Relaxed crystal structures

NaPd2InO6 (Cmcm), relaxed in r2SCAN:
{"group": "Cmcm", "cell": {"a": 9.213, "b": 5.404, "c": 11.425}, "sites": [["In", "4a", 0, 0, 0], ["Pd", "8e", 0.3323, 0, 0], ["Na", "4c", 0, 0.641, 0.25], ["O", "8f", 0, 0.3573, 0.091], ["O", "16h", 0.3259, 0.3197, 0.091]]}

NaNiMn2O6 (Cmcm), relaxed in r2SCAN:
{"group": "Cmcm", "cell": {"a": 8.422, "b": 4.979, "c": 11.324}, "sites": [["Ni", "4a", 0, 0, 0], ["Mn", "8e", 0.3347, 0, 0], ["Na", "4c", 0, 0.691, 0.25], ["O", "8f", 0, 0.3599, 0.0912], ["O", "16h", 0.3346, 0.3319, 0.085]]}

LiPd2InO6 (C2/m), relaxed in r2SCAN:
{"group": "C2/m", "cell": {"a": 5.407, "b": 9.225, "c": 5.139, "beta": 105.83}, "sites": [["In", "2b", 0, 0.5, 0], ["Pd", "4g", 0, 0.1685, 0], ["Li", "2c", 0, 0, 0.5], ["O", "4i", 0.1929, 0, 0.213], ["O", "8j", 0.2353, 0.3273, 0.2087]]}

NaPd2GaO6 (Cmcm), relaxed in r2SCAN:
{"group": "Cmcm", "cell": {"a": 8.948, "b": 5.204, "c": 11.328}, "sites": [["Ga", "4a", 0, 0, 0], ["Pd", "8e", 0.3326, 0, 0], ["Na", "4c", 0, 0.6563, 0.25], ["O", "8f", 0, 0.339, 0.0902], ["O", "16h", 0.3363, 0.3324, 0.0891]]}

LiPd2GaO6 (C2/m), relaxed in r2SCAN:
{"group": "C2/m", "cell": {"a": 5.211, "b": 8.935, "c": 5.16, "beta": 108.19}, "sites": [["Ga", "2b", 0, 0.5, 0], ["Pd", "4g", 0, 0.1679, 0], ["Li", "2c", 0, 0, 0.5], ["O", "4i", 0.2196, 0, 0.2113], ["O", "8j", 0.2319, 0.3384, 0.2052]]}

LiPd2GaO6 (P-31m), relaxed in r2SCAN:
{"group": "P-31m", "cell": {"a": 5.138, "c": 5.261}, "sites": [["Ga", "1a", 0, 0, 0], ["Pd", "2c", "1/3", "2/3", 0], ["Li", "1b", 0, 0, 0.5], ["O", "6k", 0.3296, 0, 0.1963]]}

LiPd2GaO6 (C2), relaxed in r2SCAN:
{"group": "C2", "cell": {"a": 5.169, "b": 8.998, "c": 5.227, "beta": 109.68}, "sites": [["Ga", "2a", 0, 0.505, 0], ["Pd", "2a", 0, 0.1676, 0], ["Pd", "2a", 0, 0.8359, 0], ["Li", "2b", 0, 0.3124, 0.5], ["O", "4c", 0.2428, -0.0008, 0.2045], ["O", "4c", 0.231, 0.3346, 0.2054], ["O", "4c", 0.2409, 0.6719, 0.2093]]}

LiRh2AsO6 (C2/m), relaxed in r2SCAN:
{"group": "C2/m", "cell": {"a": 5.14, "b": 8.927, "c": 5.171, "beta": 109.09}, "sites": [["As", "2b", 0, 0.5, 0], ["Rh", "4g", 0, 0.1673, 0], ["Li", "2c", 0, 0, 0.5], ["O", "4i", 0.2441, 0, 0.2033], ["O", "8j", 0.2248, 0.3476, 0.2056]]}

LiNiMn2O6 (C2/m), relaxed in r2SCAN:
{"group": "C2/m", "cell": {"a": 4.991, "b": 8.403, "c": 5.225, "beta": 110.5}, "sites": [["Ni", "2b", 0, 0.5, 0], ["Mn", "4g", 0, 0.166, 0], ["Li", "2c", 0, 0, 0.5], ["O", "4i", 0.2126, 0, 0.2127], ["O", "8j", 0.2416, 0.3364, 0.1963]]}

LiPd2AlO6 (C2/m), relaxed in r2SCAN:
{"group": "C2/m", "cell": {"a": 5.123, "b": 8.831, "c": 5.164, "beta": 108.19}, "sites": [["Al", "2b", 0, 0.5, 0], ["Pd", "4g", 0, 0.168, 0], ["Li", "2c", 0, 0, 0.5], ["O", "4i", 0.2315, 0, 0.2076], ["O", "8j", 0.2263, 0.3434, 0.2028]]}

LiRh2NbO6 (C2/m), relaxed in r2SCAN:
{"group": "C2/m", "cell": {"a": 5.267, "b": 9.048, "c": 5.114, "beta": 103.25}, "sites": [["Nb", "2b", 0, 0.5, 0], ["Rh", "4g", 0, 0.1688, 0], ["Li", "2c", 0, 0, 0.5], ["O", "4i", 0.212, 0, 0.2098], ["O", "8j", 0.2149, 0.3395, 0.212]]}

NaRh2AsO6 (C2/m), relaxed in r2SCAN:
{"group": "C2/m", "cell": {"a": 5.152, "b": 8.931, "c": 5.747, "beta": 104.78}, "sites": [["As", "2b", 0, 0.5, 0], ["Rh", "4g", 0, 0.1671, 0], ["Na", "2c", 0, 0, 0.5], ["O", "4i", 0.2328, 0, 0.1788], ["O", "8j", 0.2078, 0.3456, 0.1797]]}

LiPd2GaO6 (C2/c), relaxed in r2SCAN:
{"group": "C2/c", "cell": {"a": 5.172, "b": 8.987, "c": 10.476, "beta": 110.42}, "sites": [["Li", "4a", 0, 0, 0], ["Ga", "4e", 0, 0.1796, 0.25], ["Pd", "4e", 0, 0.51, 0.25], ["Pd", "4e", 0, 0.842, 0.25], ["O", "8f", 0.2463, 0.6732, 0.3527], ["O", "8f", 0.234, 0.0087, 0.3529], ["O", "8f", 0.244, 0.3463, 0.3551]]}

LiPd2GaO6 (C2/c), relaxed in r2SCAN:
{"group": "C2/c", "cell": {"a": 5.156, "b": 9.044, "c": 10.315, "beta": 103.11}, "sites": [["Ga", "4a", 0, 0, 0], ["Li", "4e", 0, 0.2285, 0.25], ["Pd", "8f", -0.0005, 0.3344, -0.0042], ["O", "8f", 0.2151, 0.4977, 0.0989], ["O", "8f", 0.1989, 0.1669, 0.1008], ["O", "8f", 0.2236, 0.8306, 0.1027]]}

LiPd2GaO6 (C2/c), relaxed in r2SCAN:
{"group": "C2/c", "cell": {"a": 8.987, "b": 5.183, "c": 10.544, "beta": 106.29}, "sites": [["Ga", "4a", 0, 0, 0], ["Li", "4e", 0, 0.5871, 0.25], ["Pd", "8f", 0.3305, -0.0011, -0.0056], ["O", "8f", 0.0278, 0.342, 0.1018], ["O", "8f", 0.1993, 0.8414, 0.0983], ["O", "8f", 0.8722, 0.8252, 0.1002]]}
